Relaxed point defects in LuVO4 (I41/amd)

Each is one defect in a periodic cell, named by the atoms that it adds and removes. Nearby atoms may have rearranged, and its site needn't be the most stable one. Unless it was free, the lattice is the bulk crystal's, which may come from another functional.

One interstitial O atom (Lu32O129V32, charge -2), loosely relaxed in r2SCAN:
193
Lattice="-14.0311 0 0 0 -14.0311 0 -7.0156 -7.0156 12.4302" pbc="T T T"
O -11.835 -8.777 0.323
O -9.201 -8.771 0.312
O -4.814 -8.772 0.316
O -2.178 -8.807 0.313
O -9.204 -1.757 0.307
O -4.819 -1.758 0.316
O -2.186 -1.804 0.304
O -11.834 -1.741 0.347
V -3.515 -12.257 0.747
V -10.522 -12.275 0.772
Lu -14.016 -8.929 0.826
Lu -7.008 -8.777 0.761
V -10.5 -5.264 0.775
V -3.499 -5.266 0.774
Lu -7.014 -1.754 0.785
O -0.595 -13.52 0.924
Lu -14.016 -1.61 0.858
O -7.027 -13.597 1.232
O -7.021 -10.959 1.234
O -14.036 -6.635 1.242
O -7.004 -6.589 1.23
O -14.07 -4.001 1.176
O -7.013 -3.952 1.235
O -13.902 -11.14 1.254
O -3.488 -13.598 1.823
O -10.449 -13.578 1.873
O -10.52 -10.951 1.857
O -3.511 -10.967 1.88
O -10.507 -6.585 1.865
O -3.496 -6.587 1.866
O -10.451 -3.951 1.866
O -3.503 -3.951 1.871
V -13.987 -12.586 2.333
V -7.012 -12.28 2.329
Lu -10.523 -8.775 2.335
Lu -3.491 -8.778 2.325
V -14.03 -5.285 2.299
V -7.005 -5.273 2.326
Lu -3.443 -1.753 2.33
Lu -10.629 -1.734 2.363
O -13.167 -14.312 2.534
O -15.341 -8.818 2.789
O -12.702 -8.792 2.809
O -8.323 -8.774 2.78
O -5.687 -8.78 2.782
O -15.295 -1.833 2.803
O -8.34 -1.757 2.785
O -5.689 -1.764 2.785
O -12.6 -2.506 2.954
O -15.304 -12.415 3.439
O -8.324 -12.275 3.424
O -5.685 -12.289 3.415
O -15.342 -5.264 3.417
O -12.708 -5.308 3.403
O -8.319 -5.286 3.422
O -5.685 -5.272 3.417
O -12.714 -12.095 3.506
V -13.872 -15.736 3.802
V -7.016 -15.796 3.869
Lu -10.579 -12.287 3.877
Lu -3.463 -12.293 3.858
V -14.028 -8.773 3.9
V -7.005 -8.781 3.874
Lu -10.529 -5.26 3.867
Lu -3.484 -5.265 3.879
O -10.564 -14.492 4.344
O -3.498 -14.476 4.326
O -10.491 -10.087 4.348
O -3.487 -10.099 4.341
O -10.512 -7.455 4.34
O -3.494 -7.461 4.334
O -3.498 -3.079 4.349
O -10.363 -3.104 4.405
O -7.006 -14.48 4.971
O -14.051 -10.058 5.022
O -7.006 -10.097 4.97
O -7.004 -7.464 4.966
O -14.035 -7.438 4.968
O -7.013 -3.082 4.97
O -14.09 -2.997 5.032
O -13.906 -14.488 5.069
V -3.496 -15.786 5.433
Lu -13.991 -12.301 5.392
Lu -7.001 -12.294 5.424
V -10.51 -8.77 5.436
V -3.493 -8.777 5.431
Lu -7.007 -5.271 5.43
Lu -14.026 -5.173 5.395
V -10.481 -15.802 5.455
O -16.205 -12.279 5.894
O -11.818 -12.274 5.94
O -9.186 -12.296 5.894
O -4.806 -12.286 5.886
O -16.216 -5.268 5.898
O -9.195 -5.299 5.896
O -4.815 -5.269 5.888
O -11.835 -5.248 5.88
O -4.818 -15.787 6.524
O -16.219 -8.766 6.539
O -11.827 -8.776 6.532
O -9.193 -8.766 6.53
O -4.816 -8.777 6.511
O -11.791 -15.855 6.552
O -16.237 -15.771 6.551
O -9.176 -15.732 6.564
Lu -14.018 -15.774 6.922
Lu -6.999 -15.798 6.993
V -17.522 -12.283 6.982
V -10.489 -12.281 7.003
Lu -14.024 -8.758 6.984
Lu -7.005 -8.785 6.992
V -17.535 -5.268 6.989
V -10.519 -5.268 6.976
O -7.019 -17.987 7.435
O -6.995 -13.608 7.447
O -7.005 -10.979 7.438
O -14.027 -6.572 7.439
O -6.989 -6.591 7.43
O -14.03 -17.969 7.465
O -14.023 -13.587 7.485
O -14.017 -10.944 7.461
O -17.536 -17.982 8.082
O -10.505 -17.984 8.074
O -17.527 -13.596 8.083
O -10.509 -13.595 8.104
O -17.523 -10.965 8.081
O -10.489 -10.958 8.094
O -17.538 -6.587 8.082
O -10.541 -6.584 8.071
Lu -17.533 -15.788 8.54
Lu -10.515 -15.785 8.545
V -14.019 -12.261 8.547
V -7.001 -12.291 8.541
Lu -17.531 -8.78 8.547
V -14.039 -5.264 8.536
V -7.009 -5.276 8.532
Lu -10.504 -8.769 8.551
O -15.351 -15.783 9.009
O -12.704 -15.776 9.003
O -8.324 -15.792 9.019
O -5.689 -15.796 9.004
O -15.338 -8.766 9.007
O -12.703 -8.76 9.009
O -8.319 -8.778 8.989
O -5.678 -8.822 8.96
O -15.361 -19.3 9.63
O -12.728 -19.297 9.642
O -8.342 -19.314 9.599
O -5.692 -19.28 9.614
O -15.34 -12.264 9.644
O -8.319 -12.293 9.632
O -5.683 -12.293 9.632
O -12.701 -12.265 9.651
Lu -17.549 -19.307 10.105
Lu -10.543 -19.282 10.077
V -14.025 -15.782 10.084
V -7.004 -15.789 10.111
Lu -17.526 -12.281 10.097
Lu -10.514 -12.274 10.099
V -14.021 -8.768 10.1
V -6.985 -8.801 10.081
O -10.553 -17.082 10.527
O -17.543 -17.109 10.561
O -17.539 -14.474 10.558
O -10.509 -14.463 10.572
O -17.541 -10.094 10.567
O -10.528 -10.086 10.55
O -17.532 -7.467 10.554
O -10.505 -7.445 10.562
O -6.919 -7.457 11.111
O -14.027 -17.101 11.184
O -7.013 -17.106 11.206
O -14.022 -14.467 11.189
O -6.999 -14.481 11.199
O -14.023 -10.084 11.196
O -6.989 -10.109 11.168
O -14.026 -7.452 11.195
Lu -14.049 -19.29 11.644
V -10.514 -15.791 11.649
Lu -14.022 -12.279 11.642
Lu -7.073 -19.293 11.67
V -17.538 -15.791 11.654
Lu -7.005 -12.287 11.665
V -17.542 -8.775 11.664
V -10.518 -8.773 11.653
O -9.307 -19.122 11.994
O -18.859 -19.359 12.113
O -16.229 -19.278 12.092
O -11.88 -19.288 12.129
O -18.838 -12.275 12.114
O -16.206 -12.294 12.101
O -11.836 -12.278 12.117
O -9.21 -12.29 12.098
